Relaxed structures: amorphous SiO2/HfO2 with an oxide layer of 50% Pa and 50% Ta

Each slab has the added oxide between SiO2 below and HfO2 above. Learned potentials melted, quenched and relaxed it. DFT then relaxed only its middle, for up to 12 steps.

A slab (Hf24O116Pa4Si24Ta4), relaxed in r2SCAN:
172
Lattice="10.5 0 0 0 10.5 0 0 0 30" pbc="T T F"
O 4.05 3.231 5.305
O 6.595 4.036 5.378
O 1.349 4.02 5.557
O 7.47 6.649 5.568
O 6.12 1.372 5.714
O 5.039 7.69 5.723
O 3.249 5.728 5.788
Si 5.555 2.891 5.89
O 6.96 9.418 5.925
Si 2.902 4.169 6.037
O 9.084 4.483 5.976
Si 7.578 5.099 6.142
Si 6.583 7.89 6.204
O 8.576 0.774 6.396
Si 0.034 3.964 6.542
Si 3.808 7.034 6.552
Si 7.029 0.372 6.651
O 2.605 8.134 6.662
O 0.008 2.388 6.93
O 0.534 10.145 6.894
Si 9.966 0.881 7.206
O 5.448 2.96 7.496
Si 1.488 8.949 7.547
O 2.979 3.756 7.629
O 0.316 5.029 7.733
O 6.995 5.216 7.677
O 6.71 7.757 7.829
O 4.504 6.445 7.926
O 0.514 7.755 8.103
O 6.599 0.377 8.275
Si 6.077 6.374 8.395
Si 4.164 3.02 8.453
O 2.411 9.719 8.633
O 9.461 0.794 8.736
Si 0.559 6.25 8.744
O 3.743 1.508 8.861
O 1.847 5.72 9.602
O 9.665 6.38 9.566
O 4.234 4.106 9.709
Si 6.835 10.127 9.73
O 8.293 9.413 9.815
O 6.09 6.306 9.992
Si 9.571 10.368 10.031
O 0.342 9.433 10.183
Si 1.956 9.531 10.206
O 5.899 8.908 10.268
Si 2.779 4.58 10.379
Si 3.135 1.731 10.467
O 2.138 3.055 10.466
O 2.319 0.428 10.904
O 6.841 0.752 10.926
Si 9.05 6.202 11.02
Si 6.33 7.522 11.045
O 2.439 8.223 11.004
O 8.495 4.668 11.12
O 9.432 0.837 11.315
O 7.908 7.274 11.468
O 4.221 1.899 11.68
O 2.878 5.312 11.832
O 10.324 6.303 12.028
Si 7.986 1.003 12.065
O 5.447 7.42 12.379
Si 8.788 3.84 12.467
O 7.851 2.537 12.596
O 10.337 3.391 12.611
Pa 1.709 6.972 12.601
O 0.468 8.662 13.02
Si 3.993 1.837 13.3
O 8.098 10.437 13.277
O 2.612 2.709 13.549
O 8.453 4.921 13.649
O 3.734 0.294 13.791
O 3.003 8.002 13.999
O 0.433 1.115 14.07
O 5.119 2.648 14.142
Ta 0.875 2.935 14.123
Hf 4.907 7.283 14.255
Pa 9.902 9.785 14.354
O 0.799 4.978 14.574
Si 8.21 6.107 14.672
O 6.624 6.272 14.743
O 4.17 5.547 14.855
O 8.927 7.581 14.882
O 9.557 3.012 15.395
Ta 3.123 9.787 15.359
O 1.282 9.405 15.54
O 4.907 8.804 15.593
Pa 5.524 4.168 15.652
O 8.999 0.388 15.945
O 3.001 0.944 16.174
O 1.419 3.078 16.217
O 8.659 5.577 16.18
Hf 0.053 4.632 16.354
O 7.003 2.715 16.672
Ta 8.671 2.006 16.799
O 4.298 3.25 17.025
Ta 8.715 7.529 17.031
O 7.172 8.473 16.993
O 5.951 5.353 17.33
O 5.82 0.495 17.391
O 9.987 8.763 17.418
O 3.275 9.138 17.374
Hf 2.697 2.331 17.538
O 0.385 6.195 17.504
Hf 5.356 9.169 17.71
O 9.692 3.352 17.975
O 8.296 1.068 18.527
Pa 1.391 9.129 18.631
O 8.178 6.784 18.708
O 2.411 0.682 18.827
O 2.135 3.992 18.913
O 2.581 7.174 18.936
Hf 6.282 1.61 18.995
Hf 6.465 5.628 19.228
O 5.389 7.62 19.248
O 7.505 3.79 19.32
Hf 1.073 5.765 19.332
O 4.504 2.426 19.632
Si 9.139 3.633 19.566
O 0.093 10.178 19.726
O 5.246 10.368 19.683
O 9.842 5.028 20.026
O 0.244 7.544 19.979
O 4.773 5.327 20.295
O 9.718 2.418 20.435
Hf 3.569 0.55 20.487
Hf 8.917 0.599 20.496
Hf 3.369 3.839 20.538
Hf 3.83 7.227 20.453
Hf 8.842 7.365 20.591
O 2.775 9.14 20.719
O 7.164 1.57 20.843
O 8.037 9.142 20.884
O 2.342 5.664 21.024
O 7.44 5.977 21.025
O 2.431 2.15 21.118
O 8.831 7.395 22.649
O 3.587 0.399 22.66
O 8.835 0.4 22.654
O 3.584 3.895 22.661
O 8.834 3.897 22.656
O 3.582 7.394 22.654
O 1.051 7.396 22.844
O 6.302 7.395 22.843
O 1.057 0.399 22.854
O 6.304 0.395 22.851
O 1.054 3.896 22.855
O 6.303 3.894 22.853
Hf 2.171 2.148 23.145
Hf 7.42 2.145 23.138
Hf 2.168 5.648 23.139
Hf 7.418 5.646 23.132
Hf 2.168 9.145 23.136
Hf 7.418 9.145 23.131
Hf 4.832 0.393 24.245
Hf 10.081 0.395 24.241
Hf 4.832 3.894 24.246
Hf 10.079 3.896 24.244
Hf 4.831 7.393 24.239
Hf 10.079 7.396 24.236
O 3.534 2.148 24.624
O 8.782 2.148 24.616
O 3.532 5.649 24.616
O 8.781 5.651 24.612
O 3.534 9.144 24.611
O 8.783 9.147 24.606
O 0.725 2.147 24.668
O 5.976 2.143 24.665
O 0.723 5.649 24.662
O 5.976 5.646 24.66
O 0.726 9.143 24.661
O 5.977 9.141 24.661

A slab (Hf24O116Pa4Si24Ta4), relaxed in r2SCAN:
172
Lattice="10.5 0 0 0 10.5 0 0 0 30" pbc="T T F"
O 5.556 5.339 5.344
O 2.915 6.08 5.371
O 3.831 10.454 5.383
O 4.749 7.971 5.465
O 6.627 9.704 5.487
O 1.243 9.675 5.618
Si 4.431 6.442 5.849
O 7.293 3.114 5.896
O 9.223 9.119 5.886
Si 5.069 9.499 5.923
O 1.045 4.351 6.005
O 0.517 7.113 6.003
Si 2.395 0.167 6.181
O 1.891 1.73 6.236
O 9.864 2.401 6.307
Si 6.113 4.17 6.342
Si 1.555 5.878 6.26
Si 0.204 8.68 6.394
Si 7.862 9.688 6.564
Si 0.844 2.901 6.741
O 4.822 3.277 6.815
Si 8.362 2.306 6.873
O 8.015 0.734 7.053
O 4.457 6.346 7.463
O 5.171 9.845 7.522
O 6.718 4.893 7.681
O 2.683 10.059 7.668
O 1.917 5.953 7.841
O 7.599 8.615 7.779
O 0.293 8.938 8.002
O 8.348 3.036 8.344
Si 4.509 2.993 8.394
O 0.941 3.118 8.354
Si 3.371 5.82 8.526
Si 4.021 10.445 8.504
O 3.85 1.557 8.593
Si 7.117 3.914 8.925
O 3.652 4.265 8.944
O 5.886 2.92 9.258
Si 7.716 8.719 9.412
Si 0.311 8.436 9.575
O 3.503 6.794 9.776
O 6.833 7.468 9.937
Si 0.767 3.139 9.954
O 9.248 8.685 9.964
O 3.986 9.903 9.99
O 0.6 6.91 10.069
O 7.092 10.075 10.064
O 7.285 4.882 10.215
O 1.474 4.504 10.416
O 1.471 9.227 10.394
O 9.758 3.268 10.55
O 1.415 1.9 10.744
Si 6.787 6.244 10.972
Si 2.916 9.47 11.127
Si 1.104 5.846 11.193
O 7.736 1.874 11.292
Si 3.81 6.756 11.363
Si 7.111 0.353 11.485
O 5.256 6.024 11.558
Si 8.965 2.785 11.869
O 3.756 8.278 11.857
O 5.647 0.74 12.04
O 2.484 6.115 12.036
O 3.719 2.869 12.086
O 7.754 6.597 12.21
O 10.424 5.621 12.252
O 2.595 10.456 12.351
O 8.215 4.017 12.625
O 7.999 10.142 12.652
Pa 1.963 1.871 12.833
O 9.879 1.958 12.936
Pa 5.573 2.725 12.919
Ta 8.932 5.701 13.416
O 1.711 3.74 14.078
O 7.087 2.059 14.193
O 4.148 1.414 14.338
O 4.867 4.085 14.312
O 9.903 7.091 14.409
Pa 8.522 0.532 14.534
O 1.151 1.36 14.752
O 9.679 4.409 14.84
O 7.531 5.823 14.881
O 3.699 8.94 15.263
Ta 4.704 0.023 15.448
Hf 3.25 4.408 15.382
O 3.086 6.328 15.42
O 6.494 10.187 15.357
Ta 0.422 2.991 15.524
O 9.587 9.447 15.49
Si 10.244 7.994 15.701
O 9.378 1.784 15.938
Si 2.901 7.774 16.099
O 1.32 8.133 16.081
O 1.874 3.415 16.581
Pa 8.319 5.105 16.589
O 9.554 7.222 17.003
O 4.281 4.147 17.138
O 4.387 0.559 17.193
O 9.969 3.93 17.251
O 6.856 4.027 17.516
O 3.57 7.739 17.589
Ta 5.194 4.011 18.677
O 6.116 5.908 18.84
O 6.152 2.177 18.912
O 8.773 5.616 18.874
O 0.675 9.202 18.934
O 8.645 9.314 18.861
O 0.826 2.073 18.997
O 8.864 2.172 19.016
O 0.78 5.804 19.006
Hf 4.856 0.666 19.133
Hf 9.888 7.486 19.055
O 5.7 9.218 19.064
Hf 10.126 3.894 19.244
Hf 4.736 7.353 19.161
Hf 9.86 0.435 19.32
O 3.818 2.624 19.503
O 3.816 5.346 19.567
O 3.163 0.218 20.138
Hf 2.15 2.072 20.412
Hf 2.103 5.848 20.444
O 3.214 7.677 20.43
Hf 7.293 9.209 20.421
Hf 7.465 2.266 20.482
Hf 7.427 5.7 20.461
Hf 1.895 9.184 20.495
O 8.514 7.478 20.57
O 8.522 0.425 20.803
O 1.155 3.947 20.831
O 6.104 4.008 20.797
O 8.694 3.986 20.766
O 6.011 0.514 20.916
O 6.014 7.431 20.94
O 0.709 7.475 20.936
O 0.727 0.433 20.958
O 1.947 2.216 22.583
O 7.197 2.216 22.581
O 1.948 5.716 22.585
O 7.198 5.718 22.583
O 1.951 9.211 22.588
O 7.198 9.214 22.584
O 4.67 2.224 22.777
O 9.919 2.215 22.775
O 4.669 5.727 22.779
O 9.92 5.719 22.779
O 4.67 9.222 22.778
O 9.922 9.216 22.778
Hf 0.536 0.467 23.066
Hf 5.785 0.472 23.065
Hf 0.535 3.967 23.066
Hf 5.785 3.975 23.065
Hf 0.539 7.468 23.07
Hf 5.787 7.473 23.067
Hf 3.2 2.222 24.167
Hf 8.447 2.215 24.166
Hf 3.2 5.723 24.171
Hf 8.45 5.717 24.168
Hf 3.202 9.22 24.172
Hf 8.451 9.216 24.168
O 1.904 0.472 24.541
O 7.152 0.47 24.54
O 1.904 3.973 24.541
O 7.154 3.971 24.539
O 1.908 7.467 24.546
O 7.158 7.468 24.541
O 4.346 0.474 24.59
O 9.595 0.466 24.59
O 4.346 3.974 24.591
O 9.595 3.964 24.589
O 4.351 7.475 24.598
O 9.6 7.468 24.596

A slab (Hf24O116Pa4Si24Ta4), relaxed in r2SCAN:
172
Lattice="10.5 0 0 0 10.5 0 0 0 30" pbc="T T F"
O 7.792 6.409 5.479
O 9.318 0.576 5.593
O 6.5 4.325 5.632
O 5.131 6.697 5.587
O 0.735 9.336 5.617
O 4.4 3.028 5.669
O 9.634 3.344 5.763
O 7.236 1.981 5.918
O 1.735 3.892 5.854
O 2.828 7.731 5.876
O 10.344 5.91 5.97
Si 6.416 5.857 6.054
Si 5.953 2.95 6.234
O 9.013 8.357 6.233
Si 8.843 1.992 6.253
Si 9.833 9.723 6.329
Si 0.259 4.372 6.373
Si 9.035 6.769 6.435
Si 2.049 9.017 6.474
Si 3.193 3.701 6.582
O 2.794 10.474 6.582
Si 3.943 6.858 6.69
O 3.531 5.275 7.063
O 3.059 2.506 7.705
O 6.294 5.914 7.683
O 9.304 1.963 7.822
O 5.747 2.725 7.823
Si 2.815 0.906 7.934
O 4.352 7.884 7.926
O 9.842 10.011 7.929
O 0.318 4.396 8.001
O 8.743 6.346 8.007
O 1.593 8.544 7.957
O 1.346 0.961 8.625
Si 10.226 0.905 8.656
O 3.918 0.04 8.819
Si 7.461 5.685 8.785
O 7.516 4.09 9.102
Si 4.244 8.958 9.166
Si 6.286 3.048 9.296
O 1.446 6.427 9.279
Si 0.907 4.923 9.408
Si 1.587 8.001 9.489
O 2.211 4.091 9.915
O 6.945 1.773 10.012
O 4.988 3.685 10.027
O 5.596 8.921 10.022
O 9.568 0.929 10.136
O 3.024 8.434 10.104
O 7.707 6.287 10.275
O 10.145 4.899 10.416
O 0.506 8.493 10.618
Si 3.563 3.82 10.795
Si 8.123 1.06 10.885
Si 8.904 5.621 11.192
O 7.497 10.132 11.296
Si 5.991 9.55 11.477
O 3.293 2.464 11.609
O 3.794 5.088 11.807
O 4.838 0.087 11.964
O 8.235 4.497 12.102
O 9.543 6.802 12.082
Si 0.305 7.807 12.103
O 8.393 1.865 12.241
O 1.705 7.006 12.393
O 6.065 8.365 12.569
Pa 3.154 0.932 13.057
Si 8.312 3.222 13.084
Ta 2.966 5.919 13.29
O 10.49 8.814 13.322
O 1.218 1.653 13.541
O 6.888 3.285 13.886
O 1.743 4.813 14.027
O 6.556 6.31 13.991
Si 6.622 7.927 14.017
O 9.59 3.305 14.054
O 2.658 9.584 14.073
O 8.061 8.606 14.298
O 3.597 7.19 14.502
O 3.332 2.507 14.581
Si 9.622 8.718 14.705
O 4.378 4.877 14.789
O 4.618 0.378 14.885
Pa 0.906 3.08 15.08
Ta 6.383 4.706 15.056
O 5.657 8.491 15.213
Ta 3.849 9.027 15.424
O 8.129 5.049 15.611
O 9.983 10.069 15.57
O 9.958 7.478 15.679
O 1.779 1.132 16.238
Pa 4.096 1.773 16.378
O 0.351 4.726 16.384
O 5.926 3.27 16.585
O 5.824 5.921 16.628
Pa 3.872 5.782 16.71
O 2.825 7.798 16.672
O 9.933 2.258 16.83
Hf 9.363 5.922 16.772
O 2.937 3.557 16.981
Ta 0.123 0.555 17.052
O 3.828 9.998 17.17
O 8.378 4.666 18.306
O 9.145 10.353 18.262
O 8.738 7.214 18.392
O 1.131 9.839 18.379
O 4.359 7.155 18.506
O 4.661 1.981 18.599
O 4.539 4.617 18.644
O 1.134 1.931 18.728
Hf 6.472 3.418 18.695
O 1.151 7.344 18.732
Hf 2.89 8.555 18.658
O 8.103 2.215 18.812
O 1.187 4.501 18.843
Hf 9.924 3.347 18.977
Hf 2.871 3.442 19.14
Hf 10.032 8.616 19.067
O 3.144 10.144 19.981
O 6.53 10.218 19.971
Hf 8.259 0.71 20.136
O 6.52 4.862 20.087
Hf 8.165 6.096 20.096
Hf 4.774 6.106 20.197
Hf 1.295 0.662 20.252
Hf 4.9 0.751 20.255
Hf 1.193 5.976 20.265
O 9.834 4.872 20.397
O 2.977 4.91 20.541
O 9.965 2.126 20.632
O 6.326 2.24 20.618
O 2.938 7.471 20.605
O 10.035 10.041 20.559
O 2.915 2.1 20.681
O 6.471 7.279 20.655
O 9.918 7.394 20.692
O 1.201 1.001 22.311
O 4.698 1.002 22.311
O 8.199 1.003 22.312
O 1.201 6.253 22.303
O 4.701 6.254 22.303
O 8.202 6.253 22.304
O 1.201 3.528 22.501
O 4.698 3.528 22.498
O 8.199 3.53 22.5
O 1.2 8.78 22.5
O 4.706 8.781 22.5
O 8.204 8.782 22.497
Hf 2.949 2.411 22.793
Hf 6.448 2.414 22.79
Hf 9.949 2.413 22.792
Hf 2.953 7.665 22.783
Hf 6.454 7.665 22.784
Hf 9.951 7.664 22.786
Hf 1.202 5 23.888
Hf 4.7 5.001 23.886
Hf 8.201 5.001 23.888
Hf 1.201 10.248 23.894
Hf 4.703 10.248 23.893
Hf 8.203 10.249 23.894
O 2.948 1.041 24.269
O 6.446 1.046 24.266
O 9.953 1.044 24.266
O 2.951 3.851 24.318
O 6.448 3.855 24.312
O 9.95 3.853 24.315
O 2.949 6.293 24.256
O 6.451 6.296 24.258
O 9.953 6.294 24.26
O 2.953 9.099 24.313
O 6.456 9.102 24.316
O 9.949 9.1 24.318

A slab (Hf24O116Pa4Si24Ta4), relaxed in r2SCAN:
172
Lattice="10.5 0 0 0 10.5 0 0 0 30" pbc="T T F"
O 3.676 7.601 5.283
O 3.082 10.198 5.417
O 5.307 5.463 5.498
O 2.122 2.226 5.58
O 2.661 4.949 5.573
O 0.123 4.007 5.775
O 5.762 9.239 5.79
Si 3.829 6.07 5.88
O 0.396 0.261 6.008
O 7.866 4.524 6.032
O 7.292 7.121 6.023
Si 4.127 9.036 5.962
O 8.884 2.026 6.133
Si 1.704 3.715 6.136
O 8.358 9.813 6.087
Si 1.979 0.696 6.155
Si 6.698 5.622 6.379
Si 9.169 3.607 6.457
Si 7.172 8.71 6.456
Si 9.377 0.523 6.585
O 3.804 6.419 7.463
O 4.008 9.13 7.579
O 1.901 3.538 7.739
O 2.336 0.606 7.75
O 6.119 5.39 7.931
O 9.402 3.874 8.042
O 7.287 8.563 8.089
O 9.405 0.626 8.212
O 8.967 6.445 8.326
Si 3.455 10.267 8.574
Si 4.685 5.792 8.654
Si 9.754 5.168 8.947
O 0.86 5.498 8.999
Si 8.414 7.812 9
O 4.608 0.813 9.097
Si 2.018 4.342 9.114
O 3.593 4.728 9.285
O 9.613 8.835 9.347
Si 9.61 10.434 9.621
O 2.767 9.432 9.756
O 5.116 6.54 10.012
O 0.522 0.339 10.275
O 1.605 3.38 10.336
O 7.747 7.504 10.433
O 9.444 5.015 10.532
O 8.431 0.49 10.566
Si 4.744 0.993 10.753
O 6.188 1.506 11.113
O 3.564 1.966 11.309
O 7.979 3.148 11.285
Si 3.207 9.152 11.283
O 4.629 9.963 11.403
Si 7.734 1.575 11.549
O 3.279 7.566 11.51
Si 4.602 6.659 11.552
Si 2.198 2.773 11.706
Si 0.847 0.236 11.851
Si 8.701 4.469 11.863
Si 7.422 7.268 11.972
O 5.824 7.503 12.237
O 2.131 9.854 12.219
O 1.124 1.741 12.366
O 4.403 5.353 12.447
O 7.795 5.75 12.364
O 10.18 9.931 12.577
O 2.297 3.963 12.78
O 7.943 8.46 12.952
O 8.237 1.183 13.055
O 9.423 3.973 13.232
O 5.189 0.999 13.504
Si 3.47 4.693 13.632
O 3.911 8.729 13.848
Pa 5.599 9.377 14.048
Ta 8.944 9.79 14.012
O 4.26 3.465 14.322
Si 5.291 2.242 14.502
O 6.751 2.965 14.51
O 2.934 5.772 14.699
Pa 8.781 2.784 14.926
O 7.336 10.162 14.956
O 10.061 0.599 15.075
O 9.816 8.506 15.123
O 6.172 7.499 15.214
O 2.078 8.501 15.49
O 4.903 1.426 15.896
Ta 0.903 9.826 15.925
O 9.371 4.263 16.13
Hf 2.822 6.84 16.387
O 2.082 0.706 16.455
O 0.862 6.334 16.827
O 7.759 2.344 16.887
O 4.522 5.789 16.898
Pa 9.417 6.806 16.903
Ta 5.955 6.944 16.96
O 3.542 3.389 17.224
O 7.463 5.646 17.241
O 4.375 8.3 17.183
Ta 3.625 1.627 17.265
O 7.836 8.178 17.317
O 0.323 9.074 17.459
Pa 7.912 3.566 18.45
O 4.924 1.643 18.683
O 9.697 2.313 18.903
O 2.412 7.475 18.89
O 2.325 2.175 19.024
O 9.654 4.891 18.955
O 5.999 7.297 18.981
O 9.581 7.454 19.013
O 2.539 10.011 19.107
O 5.91 4.43 19.169
O 2.411 4.742 19.244
O 5.981 9.831 19.166
Hf 4.196 8.684 19.253
O 9.415 9.987 19.324
Hf 4.092 3.551 19.435
Hf 7.731 8.77 19.378
Hf 0.746 3.487 19.533
Hf 0.771 8.812 19.462
O 7.503 2.042 20.135
Hf 5.841 0.85 20.546
Hf 9.332 1.014 20.569
Hf 6.022 6.006 20.608
Hf 9.457 6.144 20.65
Hf 2.472 6.235 20.612
Hf 2.464 0.894 20.654
O 4.223 7.319 20.746
O 7.732 7.358 20.81
O 4.168 2.165 20.944
O 0.737 7.341 20.886
O 0.665 2.096 20.958
O 7.781 4.845 20.998
O 4.182 10.061 21.037
O 0.634 4.807 21.101
O 4.222 4.855 21.075
O 0.78 10.084 21.065
O 7.637 10.164 21.093
O 2.449 0.734 22.734
O 5.949 0.737 22.729
O 9.44 0.736 22.731
O 2.45 5.985 22.738
O 5.953 5.988 22.74
O 9.442 5.986 22.742
O 2.453 3.457 22.927
O 5.95 3.459 22.933
O 9.448 3.46 22.93
O 2.452 8.706 22.93
O 5.954 8.706 22.933
O 9.451 8.706 22.93
Hf 0.701 4.573 23.219
Hf 4.202 4.573 23.221
Hf 7.699 4.576 23.224
Hf 0.7 9.821 23.215
Hf 4.204 9.82 23.214
Hf 7.701 9.822 23.214
Hf 2.451 1.984 24.317
Hf 5.949 1.982 24.317
Hf 9.447 1.985 24.316
Hf 2.452 7.236 24.322
Hf 5.953 7.235 24.327
Hf 9.45 7.237 24.326
O 0.693 0.689 24.687
O 4.203 0.686 24.687
O 7.696 0.689 24.688
O 0.702 3.129 24.739
O 4.198 3.128 24.746
O 7.699 3.131 24.746
O 0.702 5.939 24.694
O 4.201 5.939 24.696
O 7.698 5.939 24.704
O 0.701 8.382 24.744
O 4.202 8.381 24.744
O 7.704 8.384 24.749

A slab (Hf24O116Pa4Si24Ta4), relaxed in r2SCAN:
172
Lattice="10.5 0 0 0 10.5 0 0 0 30" pbc="T T F"
O 2.317 4.683 5.296
O 4.77 3.497 5.49
O 10.159 4.002 5.459
O 4.715 6.122 5.567
O 7.372 3.883 5.848
Si 3.841 4.795 5.889
O 1.594 2.268 6.07
Si 1.159 3.825 6.085
O 6.919 7.622 6.101
O 6.469 1.469 6.322
O 2.811 0.039 6.442
Si 6.066 3.047 6.373
Si 8.874 3.632 6.41
O 8.157 9.908 6.443
Si 5.41 7.195 6.577
O 4.389 8.449 6.645
O 8.982 2.022 6.704
O 9.612 7.793 6.857
Si 7.846 0.887 6.999
Si 8.081 8.376 6.984
Si 2.26 1.358 7.219
Si 3.17 9.232 7.336
O 3.602 4.779 7.488
O 1.856 8.238 7.502
O 1.033 4.197 7.671
O 8.996 4.578 7.733
O 5.712 3.369 7.945
O 3.384 2.216 8.031
Si 0.318 7.854 7.978
O 5.585 6.609 8.092
O 1.217 0.791 8.322
Si 4.162 3.597 8.43
O 7.567 8.204 8.544
O 7.768 0.681 8.585
Si 10.361 4.846 8.585
O 3.718 9.927 8.712
O 0.245 6.421 8.751
O 10.392 9.069 8.954
Si 6.418 7.317 9.304
Si 0.65 10.364 9.545
O 5.535 0.869 9.782
Si 7.065 1.399 9.876
O 4.138 4.145 9.915
Si 4.696 9.977 10.029
O 7.374 3.039 10.088
O 10.267 4.306 10.091
O 5.519 8.505 10.077
O 10.08 0.834 10.249
O 6.999 5.982 10.159
O 1.493 9.553 10.719
Si 7.242 4.495 10.906
O 7.62 0.574 11.15
O 3.904 10.299 11.435
Si 9.174 0.492 11.541
Si 4.41 3.886 11.48
Si 10.2 4.936 11.59
O 3.921 2.393 11.736
O 0.041 6.512 11.727
O 5.961 4.213 11.847
O 8.548 4.722 11.973
O 9.605 9.565 12.164
Si 3.306 1.034 12.371
O 3.562 4.923 12.351
O 1.674 1.16 12.509
O 0.695 4.065 12.546
Pa 0.869 8.441 12.455
O 9.395 1.718 12.557
O 2.03 6.689 13.664
Ta 0.287 2.046 13.767
O 3.937 1.006 13.864
Pa 2.367 4.695 14.045
O 2.509 9.149 14.023
O 0.017 8.092 14.321
O 5.371 8.986 14.254
O 7.48 6.847 14.51
O 2.003 2.634 14.626
O 9.802 3.506 14.557
Hf 8.336 4.93 14.636
O 0.086 0.479 14.786
Si 3.9 9.194 14.923
O 6.871 3.764 14.973
O 4.196 3.731 15.081
O 7.989 10.168 15.236
Ta 6.964 8.531 15.25
Ta 3.576 1.729 15.69
Pa 1.545 7.56 15.72
O 3.577 7.843 15.842
O 1.581 5.445 15.875
Si 5.588 3.775 15.97
O 3.835 10.375 16.038
Ta 9.58 10.293 16.329
O 8.941 5.57 16.4
O 8.686 8.236 16.547
O 5.316 2.249 16.621
O 0.696 9.192 16.815
O 9.73 1.555 16.895
O 5.697 5.046 16.906
O 6.11 8.543 16.852
O 2.308 1.849 17.018
Si 8.69 6.839 17.343
O 9.955 6.986 18.394
O 9.651 10.167 18.435
Pa 0.648 1.916 18.548
O 7.501 6.696 18.456
O 4.569 0.142 18.671
O 7.075 0.138 18.687
O 9.931 3.743 18.663
O 1.929 3.779 18.731
O 1.913 7.092 18.653
O 4.63 3.533 18.796
O 7.146 3.496 18.771
O 4.855 7.093 18.812
O 1.741 0.007 18.876
Hf 5.784 5.237 18.933
Hf 5.721 8.979 18.86
Hf 5.793 1.841 19.028
Hf 0.645 8.801 19.04
Hf 0.691 5.329 19.102
Hf 8.427 0.007 20.148
O 9.593 1.721 20.156
Hf 8.501 3.538 20.191
Hf 3.339 7.102 20.226
Hf 3.229 0.116 20.256
Hf 3.264 3.57 20.273
Hf 8.472 7.011 20.319
O 9.642 8.705 20.439
O 4.349 5.325 20.489
O 9.669 5.388 20.486
O 7.072 8.721 20.509
O 4.346 8.891 20.451
O 4.402 1.805 20.554
O 1.848 1.895 20.609
O 7.114 1.779 20.691
O 1.843 5.381 20.721
O 7.096 5.355 20.663
O 1.844 8.758 20.701
O 2.98 0.062 22.345
O 2.978 3.564 22.349
O 2.974 7.071 22.347
O 8.232 0.056 22.353
O 8.229 3.561 22.353
O 8.226 7.06 22.351
O 0.455 0.063 22.54
O 5.706 0.062 22.546
O 0.453 3.564 22.541
O 5.706 3.562 22.547
O 0.45 7.065 22.541
O 5.701 7.062 22.544
Hf 1.571 1.813 22.83
Hf 6.821 1.812 22.839
Hf 1.567 5.316 22.832
Hf 6.818 5.314 22.837
Hf 1.57 8.814 22.829
Hf 6.819 8.812 22.837
Hf 4.234 0.061 23.931
Hf 9.488 0.059 23.933
Hf 4.234 3.562 23.933
Hf 9.486 3.561 23.934
Hf 4.231 7.064 23.932
Hf 9.483 7.062 23.933
O 2.942 1.815 24.302
O 8.195 1.814 24.308
O 2.938 5.318 24.303
O 8.192 5.314 24.307
O 2.941 8.819 24.303
O 8.192 8.811 24.309
O 0.135 1.811 24.354
O 5.382 1.812 24.359
O 0.132 5.313 24.356
O 5.379 5.313 24.359
O 0.134 8.813 24.356
O 5.381 8.81 24.359
